Relaxed structures from a DFT study of H2O adsorbed on hydroxylated monoclinic ZrO2(001), with 7.5 bridging OH per nm²

They can include metastable forms and reference structures, such as a clean host or a free molecule. Learned potentials proposed many of the starting structures, and made any amorphous part.

A slab (H18O73Zr32), relaxed in r2SCAN+rVV10 with the first 36 atoms held:
123
Lattice="10.2553 0 0 0 10.4642 0 0 0 29" pbc="T T F"
H 3.344 1.965 5.001
H 8.471 1.965 5.001
H 3.344 7.197 5
H 8.47 7.197 5.002
O 3.894 1.322 5.456
O 9.021 1.323 5.457
O 3.893 6.554 5.456
O 9.021 6.554 5.457
H 0.603 0.282 5.557
H 5.73 0.278 5.562
H 0.602 5.511 5.561
H 5.73 5.51 5.561
O 4.349 3.903 5.783
O 9.478 3.904 5.783
O 4.349 9.136 5.783
O 9.477 9.136 5.783
O 1.222 0.825 6.076
O 6.349 0.824 6.078
O 1.222 6.057 6.077
O 6.349 6.056 6.077
Zr 3.026 5.014 6.702
Zr 8.153 5.014 6.702
Zr 3.026 10.246 6.702
Zr 8.154 10.246 6.702
Zr 5.121 2.435 6.93
Zr 10.249 2.435 6.93
Zr 5.122 7.667 6.93
Zr 10.249 7.667 6.93
O 1.74 3.493 7.247
O 6.868 3.492 7.246
O 1.74 8.725 7.247
O 6.868 8.724 7.247
O 3.649 1.244 8.036
O 8.777 1.244 8.037
O 3.649 6.476 8.036
O 8.777 6.476 8.037
O 4.072 3.925 8.34
O 9.194 3.923 8.342
O 4.071 9.157 8.335
O 9.195 9.156 8.339
O 0.861 1.639 8.841
O 5.988 1.64 8.845
O 0.862 6.87 8.84
O 5.989 6.871 8.85
Zr 2.498 2.798 9.238
Zr 7.62 2.804 9.245
Zr 2.497 8.031 9.236
Zr 7.625 8.034 9.243
Zr 4.759 0.222 9.672
Zr 9.882 0.227 9.675
Zr 4.766 5.452 9.681
Zr 9.887 5.456 9.673
O 1.315 4.282 9.987
O 6.444 4.282 10.008
O 1.312 9.519 9.982
O 6.439 9.515 9.994
O 3.191 1.337 10.624
O 8.309 1.342 10.632
O 3.192 6.567 10.629
O 8.314 6.568 10.635
O 3.665 3.875 10.925
O 8.79 3.886 10.936
O 3.657 9.108 10.911
O 8.781 9.116 10.925
O 0.41 6.159 11.547
O 0.399 0.936 11.558
O 5.53 0.924 11.566
O 5.528 6.149 11.585
Zr 2.089 4.983 11.87
Zr 7.234 4.997 11.907
Zr 2.089 10.232 11.86
Zr 7.22 10.223 11.877
Zr 4.361 2.424 12.313
Zr 9.468 2.431 12.317
Zr 9.471 7.637 12.308
Zr 4.335 7.651 12.302
O 0.891 3.535 12.672
O 6.032 3.535 12.694
O 0.867 8.799 12.666
O 5.997 8.784 12.682
O 2.782 1.294 13.214
O 7.896 1.294 13.229
O 2.749 6.524 13.221
O 7.889 6.54 13.242
O 3.22 3.981 13.508
O 8.362 4 13.549
O 3.206 9.216 13.481
O 8.338 9.203 13.524
O 10.211 1.737 14.309
O 5.09 1.754 14.335
O 5.011 7.033 14.336
O 10.203 6.99 14.259
Zr 1.723 2.756 14.591
Zr 6.856 2.791 14.624
Zr 1.712 8.02 14.569
Zr 6.807 8.002 14.601
Zr 3.811 0.209 14.848
Zr 8.949 0.203 14.839
Zr 3.762 5.457 14.868
Zr 8.925 5.499 14.966
O 0.489 4.339 15.386
O 5.598 4.434 15.386
O 0.54 9.665 15.396
O 5.654 9.69 15.45
O 7.381 6.475 15.748
H 6.289 10.396 15.71
O 2.47 1.297 15.782
O 7.583 1.257 15.792
H 6.224 5.09 15.774
O 2.39 6.548 15.799
H 1.161 10.259 15.861
H 1.083 4.817 15.986
O 2.927 3.89 16.092
O 8.047 3.869 16.115
O 8.177 9.023 16.078
O 2.98 9.102 16.055
H 3.485 3.25 16.541
H 3.521 8.446 16.501
H 8.61 3.245 16.579
O 9.791 6.51 16.942
H 0.494 6.671 16.917
H 9.354 7.381 16.877
H 7.744 9.265 16.902

A slab (H18O73Zr32), relaxed in r2SCAN+rVV10 with the first 36 atoms held:
123
Lattice="10.2553 0 0 0 10.4642 0 0 0 29" pbc="T T F"
H 3.344 1.965 5.001
H 8.471 1.965 5.001
H 3.344 7.197 5
H 8.47 7.197 5.002
O 3.894 1.322 5.456
O 9.021 1.323 5.457
O 3.893 6.554 5.456
O 9.021 6.554 5.457
H 0.603 0.282 5.557
H 5.73 0.278 5.562
H 0.602 5.511 5.561
H 5.73 5.51 5.561
O 4.349 3.903 5.783
O 9.478 3.904 5.783
O 4.349 9.136 5.783
O 9.477 9.136 5.783
O 1.222 0.825 6.076
O 6.349 0.824 6.078
O 1.222 6.057 6.077
O 6.349 6.056 6.077
Zr 3.026 5.014 6.702
Zr 8.153 5.014 6.702
Zr 3.026 10.246 6.702
Zr 8.154 10.246 6.702
Zr 5.121 2.435 6.93
Zr 10.249 2.435 6.93
Zr 5.122 7.667 6.93
Zr 10.249 7.667 6.93
O 1.74 3.493 7.247
O 6.868 3.492 7.246
O 1.74 8.725 7.247
O 6.868 8.724 7.247
O 3.649 1.244 8.036
O 8.777 1.244 8.037
O 3.649 6.476 8.036
O 8.777 6.476 8.037
O 4.066 3.924 8.343
O 9.199 3.925 8.341
O 4.068 9.155 8.336
O 9.197 9.156 8.336
O 0.862 1.638 8.843
O 5.989 1.639 8.838
O 0.862 6.869 8.848
O 5.988 6.87 8.842
Zr 2.492 2.804 9.245
Zr 7.624 2.799 9.238
Zr 2.497 8.033 9.241
Zr 7.626 8.028 9.237
Zr 4.755 0.226 9.671
Zr 9.885 0.222 9.671
Zr 4.759 5.456 9.675
Zr 9.893 5.453 9.683
O 1.314 4.281 10.01
O 6.445 4.288 9.985
O 1.306 9.509 9.997
O 6.438 9.513 9.984
O 3.182 1.339 10.631
O 8.318 1.336 10.62
O 3.186 6.57 10.636
O 8.318 6.566 10.635
O 3.66 3.884 10.938
O 8.792 3.877 10.926
O 3.654 9.113 10.916
O 8.783 9.105 10.915
O 5.53 0.933 11.546
O 0.403 0.93 11.562
O 0.404 6.156 11.584
O 5.534 6.16 11.557
Zr 2.109 5 11.905
Zr 7.214 4.984 11.874
Zr 2.089 10.223 11.876
Zr 7.217 10.23 11.857
Zr 4.338 2.416 12.315
Zr 9.498 2.431 12.309
Zr 4.339 7.647 12.309
Zr 9.462 7.647 12.313
O 6.024 3.52 12.653
O 0.903 3.552 12.698
O 0.85 8.793 12.696
O 5.989 8.807 12.68
O 2.756 1.299 13.228
O 7.925 1.289 13.204
O 2.764 6.539 13.245
O 7.868 6.526 13.238
O 8.35 3.984 13.511
O 3.195 9.213 13.49
O 8.329 9.215 13.489
O 3.239 3.999 13.558
O 5.105 1.694 14.276
O 10.219 1.77 14.334
O 5.075 7.001 14.28
O 10.141 7.015 14.35
Zr 6.861 2.727 14.563
Zr 1.724 2.809 14.634
Zr 1.688 8.006 14.609
Zr 6.831 8.039 14.582
Zr 3.797 0.205 14.848
Zr 8.96 0.208 14.842
Zr 8.873 5.458 14.879
Zr 3.811 5.5 14.954
O 5.606 4.277 15.334
O 0.459 4.443 15.414
O 0.526 9.672 15.447
O 5.637 9.654 15.432
O 2.495 1.329 15.796
O 7.617 1.288 15.775
H 1.085 5.087 15.812
O 2.316 6.504 15.774
O 7.495 6.549 15.824
H 6.263 10.245 15.892
H 1.148 10.251 15.925
H 6.175 4.685 16
O 8.029 3.886 16.098
O 2.984 9.076 16.06
O 8.104 9.109 16.059
O 2.928 3.915 16.151
H 3.488 3.222 16.513
H 8.584 3.239 16.543
H 3.567 8.438 16.485
H 8.655 8.454 16.494
H 5.913 6.466 16.802
O 4.934 6.419 16.921
H 4.748 6.096 17.808

A slab (H18O73Zr32), relaxed in r2SCAN+rVV10 with the first 36 atoms held:
123
Lattice="10.2553 0 0 0 10.4642 0 0 0 29" pbc="T T F"
H 3.344 1.965 5.001
H 8.471 1.965 5.001
H 3.344 7.197 5
H 8.47 7.197 5.002
O 3.894 1.322 5.456
O 9.021 1.323 5.457
O 3.893 6.554 5.456
O 9.021 6.554 5.457
H 0.603 0.282 5.557
H 5.73 0.278 5.562
H 0.602 5.511 5.561
H 5.73 5.51 5.561
O 4.349 3.903 5.783
O 9.478 3.904 5.783
O 4.349 9.136 5.783
O 9.477 9.136 5.783
O 1.222 0.825 6.076
O 6.349 0.824 6.078
O 1.222 6.057 6.077
O 6.349 6.056 6.077
Zr 3.026 5.014 6.702
Zr 8.153 5.014 6.702
Zr 3.026 10.246 6.702
Zr 8.154 10.246 6.702
Zr 5.121 2.435 6.93
Zr 10.249 2.435 6.93
Zr 5.122 7.667 6.93
Zr 10.249 7.667 6.93
O 1.74 3.493 7.247
O 6.868 3.492 7.246
O 1.74 8.725 7.247
O 6.868 8.724 7.247
O 3.649 1.244 8.036
O 8.777 1.244 8.037
O 3.649 6.476 8.036
O 8.777 6.476 8.037
O 4.066 3.924 8.343
O 9.199 3.926 8.341
O 4.068 9.155 8.336
O 9.197 9.156 8.336
O 0.862 1.638 8.844
O 5.989 1.639 8.838
O 0.862 6.869 8.848
O 5.988 6.87 8.842
Zr 2.492 2.804 9.245
Zr 7.624 2.799 9.238
Zr 2.497 8.034 9.24
Zr 7.626 8.029 9.237
Zr 4.755 0.226 9.671
Zr 9.885 0.222 9.671
Zr 4.759 5.456 9.675
Zr 9.893 5.453 9.683
O 1.315 4.282 10.009
O 6.445 4.288 9.985
O 1.307 9.51 9.996
O 6.438 9.514 9.983
O 3.182 1.339 10.631
O 8.318 1.337 10.62
O 3.186 6.57 10.635
O 8.318 6.566 10.635
O 3.661 3.884 10.938
O 8.792 3.878 10.926
O 3.654 9.113 10.915
O 8.783 9.106 10.915
O 5.53 0.934 11.546
O 0.403 0.93 11.562
O 0.404 6.156 11.584
O 5.534 6.16 11.557
Zr 2.11 5 11.905
Zr 7.214 4.984 11.873
Zr 2.089 10.223 11.876
Zr 7.218 10.231 11.857
Zr 4.338 2.417 12.315
Zr 9.498 2.431 12.309
Zr 4.339 7.648 12.309
Zr 9.462 7.647 12.313
O 6.025 3.52 12.654
O 0.904 3.551 12.697
O 0.851 8.793 12.694
O 5.99 8.807 12.68
O 2.757 1.3 13.227
O 7.925 1.29 13.205
O 2.765 6.54 13.244
O 7.868 6.526 13.237
O 8.35 3.984 13.511
O 3.195 9.214 13.489
O 8.329 9.216 13.488
O 3.24 4 13.558
O 5.104 1.696 14.278
O 10.219 1.772 14.335
O 5.075 7.002 14.279
O 10.14 7.017 14.35
Zr 6.861 2.727 14.564
Zr 1.725 2.809 14.634
Zr 1.688 8.007 14.608
Zr 6.832 8.04 14.582
Zr 3.797 0.204 14.848
Zr 8.959 0.209 14.842
Zr 8.874 5.459 14.878
Zr 3.811 5.501 14.954
O 5.608 4.281 15.336
O 0.46 4.445 15.412
O 0.527 9.674 15.445
O 5.638 9.655 15.432
O 2.494 1.327 15.795
O 7.617 1.289 15.775
H 1.086 5.092 15.806
O 2.313 6.501 15.771
O 7.493 6.548 15.822
H 6.264 10.247 15.89
H 1.149 10.257 15.919
H 6.183 4.696 15.993
O 8.03 3.887 16.098
O 2.986 9.073 16.059
O 8.105 9.109 16.059
O 2.929 3.914 16.15
H 3.49 3.221 16.514
H 8.589 3.241 16.539
H 3.568 8.436 16.486
H 8.657 8.454 16.493
H 5.904 6.474 16.803
O 4.925 6.43 16.92
H 4.738 6.092 17.8
